Relaxed structures from a DFT study of Mo((CH3)3CN) adsorbed on Mo/N-terminated β-Mo2N(001)

They can include metastable forms and reference structures, such as a clean host or a free molecule. Learned potentials proposed many of the starting structures, and made any amorphous part.

A slab (C4H9Mo73N37), relaxed in rev-vdW-DF2 with the first 72 atoms held:
123
Lattice="12.0037 0 0 -3.0009 9.0027 0 0 0 27.5" pbc="T T F"
Mo 1.511 1.5 6
Mo 7.512 1.5 6
Mo -1.49 4.501 6
Mo 4.511 4.501 6
Mo 1.51 7.502 6
Mo 7.512 7.502 6
N 0.01 0 6.094
N 6.012 0 6.094
N 3.011 3.001 6.094
N 9.013 3.001 6.094
N 0.01 6.002 6.094
N 6.012 6.002 6.094
Mo 4.511 1.5 6.189
Mo 10.513 1.5 6.189
Mo 1.511 4.501 6.189
Mo 7.512 4.501 6.189
Mo -1.49 7.502 6.189
Mo 4.511 7.502 6.189
Mo 3.011 0 7.997
Mo 9.013 0 7.997
Mo 0.01 3.001 7.997
Mo 6.012 3.001 7.997
Mo 3.011 6.002 7.997
Mo 9.013 6.002 7.997
N 1.511 1.5 8.091
N 7.512 1.5 8.091
N -1.49 4.501 8.091
N 4.511 4.501 8.091
N 1.51 7.502 8.091
N 7.512 7.502 8.091
Mo 0.01 0 8.185
Mo 6.012 0 8.185
Mo 3.011 3.001 8.185
Mo 9.013 3.001 8.185
Mo 0.01 6.002 8.185
Mo 6.012 6.002 8.185
Mo 4.511 1.5 9.993
Mo 10.513 1.5 9.993
Mo 1.511 4.501 9.993
Mo 7.512 4.501 9.993
Mo -1.49 7.502 9.993
Mo 4.511 7.502 9.993
N 3.011 0 10.088
N 9.013 0 10.088
N 0.01 3.001 10.088
N 6.012 3.001 10.088
N 3.011 6.002 10.088
N 9.013 6.002 10.088
Mo 1.511 1.5 10.182
Mo 7.512 1.5 10.182
Mo -1.49 4.501 10.182
Mo 4.511 4.501 10.182
Mo 1.51 7.502 10.182
Mo 7.512 7.502 10.182
Mo 0.01 0 11.99
Mo 6.012 0 11.99
Mo 3.011 3.001 11.99
Mo 9.013 3.001 11.99
Mo 0.01 6.002 11.99
Mo 6.012 6.002 11.99
N 4.511 1.5 12.084
N 10.513 1.5 12.084
N 1.511 4.501 12.084
N 7.512 4.501 12.084
N -1.49 7.502 12.084
N 4.511 7.502 12.084
Mo 3.011 0 12.178
Mo 9.013 0 12.178
Mo 0.01 3.001 12.178
Mo 6.012 3.001 12.178
Mo 3.011 6.002 12.178
Mo 9.013 6.002 12.178
N 2.996 3.008 14.05
N -0.009 6.019 14.046
N 0.005 -0.001 14.05
Mo 1.498 1.53 14.114
Mo 7.523 1.466 14.138
N 9.016 2.992 14.057
Mo 4.484 4.498 14.137
N 6.022 5.982 14.054
Mo 1.537 7.498 14.118
N 3.02 8.992 14.05
Mo 4.517 1.507 14.243
Mo 1.502 4.527 14.245
Mo 10.498 4.507 14.16
Mo -1.541 7.461 14.244
Mo 4.519 7.479 14.248
Mo 7.517 7.497 14.162
Mo 10.511 1.494 14.261
Mo 7.517 4.494 14.264
Mo 0.006 3.004 15.979
Mo 0.011 5.982 16.042
Mo 3.013 5.994 15.989
Mo 6.017 6.028 16.048
Mo 9.002 5.995 15.979
Mo 6.008 8.999 15.996
Mo 9.002 8.991 16.047
Mo 5.958 0.072 16.102
Mo 3.09 2.956 16.103
Mo 6.036 3.01 16.067
Mo 9.04 3.011 16.055
Mo 0.003 9.001 16.086
N 1.448 1.539 16.239
N 1.537 7.448 16.241
N 7.58 1.495 16.277
N -1.5 4.519 16.341
N 4.529 4.554 16.283
N 7.522 7.494 16.343
Mo 4.523 1.519 17.726
N 3.221 0.196 18.102
H -0.628 6.605 18.422
H -2.342 8.352 18.536
H 1.017 6.848 19.119
C -0.054 7.054 19.26
C -0.32 8.567 19.305
H 0.968 0.917 19.355
C -1.829 8.84 19.389
H -0.395 6.564 20.185
H -2.256 8.421 20.314
C 3.394 0.181 20.522
H 1.478 8.994 20.463
H 3.219 1.269 20.554
H 0.025 8.756 21.466

A slab (C4H9Mo73N37), relaxed in rev-vdW-DF2 with the first 72 atoms held:
123
Lattice="12.0037 0 0 -3.0009 9.0027 0 0 0 27.5" pbc="T T F"
Mo 1.511 1.5 6
Mo 7.512 1.5 6
Mo -1.49 4.501 6
Mo 4.511 4.501 6
Mo 1.51 7.502 6
Mo 7.512 7.502 6
N 0.01 0 6.094
N 6.012 0 6.094
N 3.011 3.001 6.094
N 9.013 3.001 6.094
N 0.01 6.002 6.094
N 6.012 6.002 6.094
Mo 4.511 1.5 6.189
Mo 10.513 1.5 6.189
Mo 1.511 4.501 6.189
Mo 7.512 4.501 6.189
Mo -1.49 7.502 6.189
Mo 4.511 7.502 6.189
Mo 3.011 0 7.997
Mo 9.013 0 7.997
Mo 0.01 3.001 7.997
Mo 6.012 3.001 7.997
Mo 3.011 6.002 7.997
Mo 9.013 6.002 7.997
N 1.511 1.5 8.091
N 7.512 1.5 8.091
N -1.49 4.501 8.091
N 4.511 4.501 8.091
N 1.51 7.502 8.091
N 7.512 7.502 8.091
Mo 0.01 0 8.185
Mo 6.012 0 8.185
Mo 3.011 3.001 8.185
Mo 9.013 3.001 8.185
Mo 0.01 6.002 8.185
Mo 6.012 6.002 8.185
Mo 4.511 1.5 9.993
Mo 10.513 1.5 9.993
Mo 1.511 4.501 9.993
Mo 7.512 4.501 9.993
Mo -1.49 7.502 9.993
Mo 4.511 7.502 9.993
N 3.011 0 10.088
N 9.013 0 10.088
N 0.01 3.001 10.088
N 6.012 3.001 10.088
N 3.011 6.002 10.088
N 9.013 6.002 10.088
Mo 1.511 1.5 10.182
Mo 7.512 1.5 10.182
Mo -1.49 4.501 10.182
Mo 4.511 4.501 10.182
Mo 1.51 7.502 10.182
Mo 7.512 7.502 10.182
Mo 0.01 0 11.99
Mo 6.012 0 11.99
Mo 3.011 3.001 11.99
Mo 9.013 3.001 11.99
Mo 0.01 6.002 11.99
Mo 6.012 6.002 11.99
N 4.511 1.5 12.084
N 10.513 1.5 12.084
N 1.511 4.501 12.084
N 7.512 4.501 12.084
N -1.49 7.502 12.084
N 4.511 7.502 12.084
Mo 3.011 0 12.178
Mo 9.013 0 12.178
Mo 0.01 3.001 12.178
Mo 6.012 3.001 12.178
Mo 3.011 6.002 12.178
Mo 9.013 6.002 12.178
N 2.996 3.008 14.05
N -0.009 6.019 14.046
N -2.996 9.002 14.05
Mo 1.499 1.528 14.112
Mo 7.522 1.466 14.138
N 9.016 2.992 14.057
Mo 4.484 4.499 14.137
N 6.022 5.982 14.054
Mo 1.538 7.497 14.12
N 3.02 8.992 14.05
Mo 4.517 1.507 14.243
Mo 1.503 4.527 14.245
Mo 10.497 4.507 14.159
Mo -1.541 7.461 14.244
Mo 4.519 7.479 14.248
Mo 7.517 7.498 14.163
Mo 10.51 1.493 14.261
Mo 7.517 4.494 14.264
Mo 0.007 3.005 15.977
Mo 0.011 5.981 16.04
Mo 3.012 5.994 15.991
Mo 6.016 6.028 16.048
Mo 9.003 5.994 15.979
Mo 6.007 8.999 15.997
Mo 9.002 8.99 16.047
Mo 3.001 0.001 16.086
Mo 5.955 0.068 16.103
Mo 3.093 2.959 16.102
Mo 6.035 3.01 16.067
Mo 9.041 3.011 16.055
N 1.449 1.541 16.234
N 1.535 7.447 16.246
N 7.579 1.495 16.277
N -1.5 4.519 16.342
N 4.529 4.556 16.283
N 7.521 7.495 16.343
Mo 4.524 1.517 17.726
N 3.206 0.212 18.101
H -0.641 6.635 18.483
H -2.376 8.363 18.467
H 0.894 0.974 19.217
H 0.962 6.916 19.25
C -0.115 7.121 19.331
C -0.388 8.632 19.305
C -1.9 8.901 19.313
H -2.365 8.527 20.239
H -0.499 6.666 20.258
H 4.357 0.119 20.519
C 3.269 0.3 20.525
H 3.084 1.387 20.508
H -0.135 8.906 21.469

A slab (C4H9Mo73N37), relaxed in rev-vdW-DF2 with the first 72 atoms held:
123
Lattice="12.0037 0 0 -3.0009 9.0027 0 0 0 27.5" pbc="T T F"
Mo 1.511 1.5 6
Mo 7.512 1.5 6
Mo -1.49 4.501 6
Mo 4.511 4.501 6
Mo 1.51 7.502 6
Mo 7.512 7.502 6
N 0.01 0 6.094
N 6.012 0 6.094
N 3.011 3.001 6.094
N 9.013 3.001 6.094
N 0.01 6.002 6.094
N 6.012 6.002 6.094
Mo 4.511 1.5 6.189
Mo 10.513 1.5 6.189
Mo 1.511 4.501 6.189
Mo 7.512 4.501 6.189
Mo -1.49 7.502 6.189
Mo 4.511 7.502 6.189
Mo 3.011 0 7.997
Mo 9.013 0 7.997
Mo 0.01 3.001 7.997
Mo 6.012 3.001 7.997
Mo 3.011 6.002 7.997
Mo 9.013 6.002 7.997
N 1.511 1.5 8.091
N 7.512 1.5 8.091
N -1.49 4.501 8.091
N 4.511 4.501 8.091
N 1.51 7.502 8.091
N 7.512 7.502 8.091
Mo 0.01 0 8.185
Mo 6.012 0 8.185
Mo 3.011 3.001 8.185
Mo 9.013 3.001 8.185
Mo 0.01 6.002 8.185
Mo 6.012 6.002 8.185
Mo 4.511 1.5 9.993
Mo 10.513 1.5 9.993
Mo 1.511 4.501 9.993
Mo 7.512 4.501 9.993
Mo -1.49 7.502 9.993
Mo 4.511 7.502 9.993
N 3.011 0 10.088
N 9.013 0 10.088
N 0.01 3.001 10.088
N 6.012 3.001 10.088
N 3.011 6.002 10.088
N 9.013 6.002 10.088
Mo 1.511 1.5 10.182
Mo 7.512 1.5 10.182
Mo -1.49 4.501 10.182
Mo 4.511 4.501 10.182
Mo 1.51 7.502 10.182
Mo 7.512 7.502 10.182
Mo 0.01 0 11.99
Mo 6.012 0 11.99
Mo 3.011 3.001 11.99
Mo 9.013 3.001 11.99
Mo 0.01 6.002 11.99
Mo 6.012 6.002 11.99
N 4.511 1.5 12.084
N 10.513 1.5 12.084
N 1.511 4.501 12.084
N 7.512 4.501 12.084
N -1.49 7.502 12.084
N 4.511 7.502 12.084
Mo 3.011 0 12.178
Mo 9.013 0 12.178
Mo 0.01 3.001 12.178
Mo 6.012 3.001 12.178
Mo 3.011 6.002 12.178
Mo 9.013 6.002 12.178
N 6.008 0.003 14.045
N 0.013 6.002 14.042
Mo 1.477 7.542 13.998
Mo 7.519 1.479 14.142
N 3.009 3.008 14.057
N 9.037 2.995 14.055
N 6.018 5.99 14.051
N -2.989 9.001 14.062
Mo 1.505 1.511 14.169
Mo 1.436 4.425 14.226
Mo -1.473 4.497 14.166
Mo 4.546 4.485 14.164
Mo 7.492 7.51 14.163
Mo 4.547 7.559 14.234
Mo 4.526 1.507 14.273
Mo 10.538 1.506 14.266
Mo 7.498 4.466 14.252
Mo -1.476 7.51 14.256
Mo 0.009 2.991 15.99
Mo 6.006 3.003 16.003
Mo 9.009 3.016 16.046
Mo -0.051 5.96 16.044
Mo 9.009 5.985 15.974
Mo 5.977 8.922 16.049
Mo 0.02 8.994 15.964
Mo 3.012 2.995 16.052
Mo 2.995 6.043 16.051
Mo 6.018 6.116 16.099
N 1.446 7.499 16.107
Mo -2.946 8.989 16.056
Mo 3.145 8.947 16.216
N 1.509 1.518 16.346
N 7.55 1.524 16.28
N 4.541 4.467 16.321
N 7.584 7.514 16.317
N 10.497 4.476 16.357
Mo 4.17 6.926 17.867
N 3.274 8.609 18.165
H 3.84 0.7 18.579
H 5.825 2.212 18.791
H 0.87 8.049 19.268
C 4.223 0.079 19.411
C 5.759 0.133 19.43
C 6.233 1.583 19.602
H 7.331 1.642 19.56
H 3.802 0.473 20.35
H 2.972 7.211 20.447
H 5.887 1.996 20.561
C 3.297 8.261 20.575
H 4.398 8.296 20.604
H 2.919 8.599 21.552

A slab (C4H9Mo73N37), relaxed in rev-vdW-DF2 with the first 72 atoms held:
123
Lattice="12.0037 0 0 -3.0009 9.0027 0 0 0 27.5" pbc="T T F"
Mo 1.511 1.5 6
Mo 7.512 1.5 6
Mo -1.49 4.501 6
Mo 4.511 4.501 6
Mo 1.51 7.502 6
Mo 7.512 7.502 6
N 0.01 0 6.094
N 6.012 0 6.094
N 3.011 3.001 6.094
N 9.013 3.001 6.094
N 0.01 6.002 6.094
N 6.012 6.002 6.094
Mo 4.511 1.5 6.189
Mo 10.513 1.5 6.189
Mo 1.511 4.501 6.189
Mo 7.512 4.501 6.189
Mo -1.49 7.502 6.189
Mo 4.511 7.502 6.189
Mo 3.011 0 7.997
Mo 9.013 0 7.997
Mo 0.01 3.001 7.997
Mo 6.012 3.001 7.997
Mo 3.011 6.002 7.997
Mo 9.013 6.002 7.997
N 1.511 1.5 8.091
N 7.512 1.5 8.091
N -1.49 4.501 8.091
N 4.511 4.501 8.091
N 1.51 7.502 8.091
N 7.512 7.502 8.091
Mo 0.01 0 8.185
Mo 6.012 0 8.185
Mo 3.011 3.001 8.185
Mo 9.013 3.001 8.185
Mo 0.01 6.002 8.185
Mo 6.012 6.002 8.185
Mo 4.511 1.5 9.993
Mo 10.513 1.5 9.993
Mo 1.511 4.501 9.993
Mo 7.512 4.501 9.993
Mo -1.49 7.502 9.993
Mo 4.511 7.502 9.993
N 3.011 0 10.088
N 9.013 0 10.088
N 0.01 3.001 10.088
N 6.012 3.001 10.088
N 3.011 6.002 10.088
N 9.013 6.002 10.088
Mo 1.511 1.5 10.182
Mo 7.512 1.5 10.182
Mo -1.49 4.501 10.182
Mo 4.511 4.501 10.182
Mo 1.51 7.502 10.182
Mo 7.512 7.502 10.182
Mo 0.01 0 11.99
Mo 6.012 0 11.99
Mo 3.011 3.001 11.99
Mo 9.013 3.001 11.99
Mo 0.01 6.002 11.99
Mo 6.012 6.002 11.99
N 4.511 1.5 12.084
N 10.513 1.5 12.084
N 1.511 4.501 12.084
N 7.512 4.501 12.084
N -1.49 7.502 12.084
N 4.511 7.502 12.084
Mo 3.011 0 12.178
Mo 9.013 0 12.178
Mo 0.01 3.001 12.178
Mo 6.012 3.001 12.178
Mo 3.011 6.002 12.178
Mo 9.013 6.002 12.178
N 9.019 2.995 14.049
N -0.001 6.011 14.039
N 6.018 5.996 14.05
N 0.006 0.008 14.067
N 2.999 2.994 14.061
Mo -1.495 4.506 14.076
Mo 4.485 4.489 14.139
Mo 1.443 7.512 14.125
N 3.038 8.986 14.053
Mo 1.472 1.542 14.179
Mo 4.561 1.474 14.204
Mo 7.525 1.512 14.166
Mo 7.49 7.517 14.165
Mo 4.607 7.582 14.213
Mo 10.495 1.478 14.267
Mo 1.499 4.487 14.261
Mo 7.529 4.516 14.254
Mo -1.484 7.494 14.266
Mo 6 0.029 16.043
Mo 9.005 0.009 15.993
Mo 8.957 2.947 16.048
Mo 5.987 3.026 15.984
Mo 6.035 5.965 16.047
Mo 8.993 6.035 15.975
Mo 3.084 6.145 15.976
Mo -0.007 8.94 16.007
Mo 3.048 2.695 16.09
Mo 0.031 3.136 16.137
N 10.382 4.517 16.135
Mo -2.987 8.96 16.059
Mo 0.125 5.821 16.164
N 7.475 1.49 16.347
N 4.481 4.486 16.27
N 7.467 7.509 16.345
N 1.485 7.556 16.304
N 1.433 1.398 16.382
Mo 2.242 4.527 17.501
N 0.312 4.497 17.87
H 9.78 4.997 18.866
H 10.713 2.64 19.079
H -1.164 6.405 19.153
C -0.151 4.48 19.279
H 0.407 2.389 19.544
C -1.38 5.372 19.469
C -0.47 3.038 19.695
H 1.282 6.05 19.812
H 1.928 4.367 19.982
C 1.031 5.019 20.108
H -1.694 5.383 20.525
H -0.769 2.991 20.754
H 0.82 5.014 21.189

A slab (C4H9Mo73N37), relaxed in rev-vdW-DF2 with the first 72 atoms held:
123
Lattice="12.0037 0 0 -3.0009 9.0027 0 0 0 27.5" pbc="T T F"
Mo 1.511 1.5 6
Mo 7.512 1.5 6
Mo -1.49 4.501 6
Mo 4.511 4.501 6
Mo 1.51 7.502 6
Mo 7.512 7.502 6
N 0.01 0 6.094
N 6.012 0 6.094
N 3.011 3.001 6.094
N 9.013 3.001 6.094
N 0.01 6.002 6.094
N 6.012 6.002 6.094
Mo 4.511 1.5 6.189
Mo 10.513 1.5 6.189
Mo 1.511 4.501 6.189
Mo 7.512 4.501 6.189
Mo -1.49 7.502 6.189
Mo 4.511 7.502 6.189
Mo 3.011 0 7.997
Mo 9.013 0 7.997
Mo 0.01 3.001 7.997
Mo 6.012 3.001 7.997
Mo 3.011 6.002 7.997
Mo 9.013 6.002 7.997
N 1.511 1.5 8.091
N 7.512 1.5 8.091
N -1.49 4.501 8.091
N 4.511 4.501 8.091
N 1.51 7.502 8.091
N 7.512 7.502 8.091
Mo 0.01 0 8.185
Mo 6.012 0 8.185
Mo 3.011 3.001 8.185
Mo 9.013 3.001 8.185
Mo 0.01 6.002 8.185
Mo 6.012 6.002 8.185
Mo 4.511 1.5 9.993
Mo 10.513 1.5 9.993
Mo 1.511 4.501 9.993
Mo 7.512 4.501 9.993
Mo -1.49 7.502 9.993
Mo 4.511 7.502 9.993
N 3.011 0 10.088
N 9.013 0 10.088
N 0.01 3.001 10.088
N 6.012 3.001 10.088
N 3.011 6.002 10.088
N 9.013 6.002 10.088
Mo 1.511 1.5 10.182
Mo 7.512 1.5 10.182
Mo -1.49 4.501 10.182
Mo 4.511 4.501 10.182
Mo 1.51 7.502 10.182
Mo 7.512 7.502 10.182
Mo 0.01 0 11.99
Mo 6.012 0 11.99
Mo 3.011 3.001 11.99
Mo 9.013 3.001 11.99
Mo 0.01 6.002 11.99
Mo 6.012 6.002 11.99
N 4.511 1.5 12.084
N 10.513 1.5 12.084
N 1.511 4.501 12.084
N 7.512 4.501 12.084
N -1.49 7.502 12.084
N 4.511 7.502 12.084
Mo 3.011 0 12.178
Mo 9.013 0 12.178
Mo 0.01 3.001 12.178
Mo 6.012 3.001 12.178
Mo 3.011 6.002 12.178
Mo 9.013 6.002 12.178
N 2.996 3.009 14.05
N -0.009 6.019 14.047
N -2.997 9.002 14.05
Mo 1.5 1.528 14.111
Mo 7.522 1.466 14.138
N 9.015 2.992 14.057
Mo 4.484 4.499 14.137
N 6.021 5.982 14.054
Mo 1.538 7.497 14.121
N 3.02 8.992 14.05
Mo 4.517 1.507 14.243
Mo 1.503 4.527 14.244
Mo 10.497 4.507 14.159
Mo -1.541 7.462 14.244
Mo 4.519 7.479 14.248
Mo 7.517 7.498 14.164
Mo 10.51 1.493 14.261
Mo 7.517 4.494 14.264
Mo 0.007 3.006 15.976
Mo 0.011 5.981 16.04
Mo 3.011 5.994 15.991
Mo 6.016 6.029 16.048
Mo 9.003 5.995 15.979
Mo 6.006 9 15.997
Mo 9.002 8.99 16.048
Mo 3 0.002 16.087
Mo 5.954 0.067 16.103
Mo 3.095 2.96 16.102
Mo 6.035 3.011 16.067
Mo 9.041 3.012 16.055
N 1.45 1.542 16.232
N 1.534 7.447 16.248
N 7.578 1.495 16.277
N -1.5 4.519 16.342
N 4.529 4.557 16.283
N 7.521 7.495 16.343
Mo 4.526 1.518 17.725
N 3.2 0.22 18.101
H -0.654 6.654 18.514
H -2.39 8.383 18.455
H 0.876 1.008 19.178
H 0.936 6.944 19.299
C -0.41 8.663 19.308
C -1.921 8.937 19.296
C -0.142 7.152 19.362
H -2.397 8.58 20.223
H -0.54 6.713 20.29
H 4.323 0.168 20.533
C 3.235 0.351 20.524
H 3.052 1.437 20.486
H -0.179 8.973 21.47
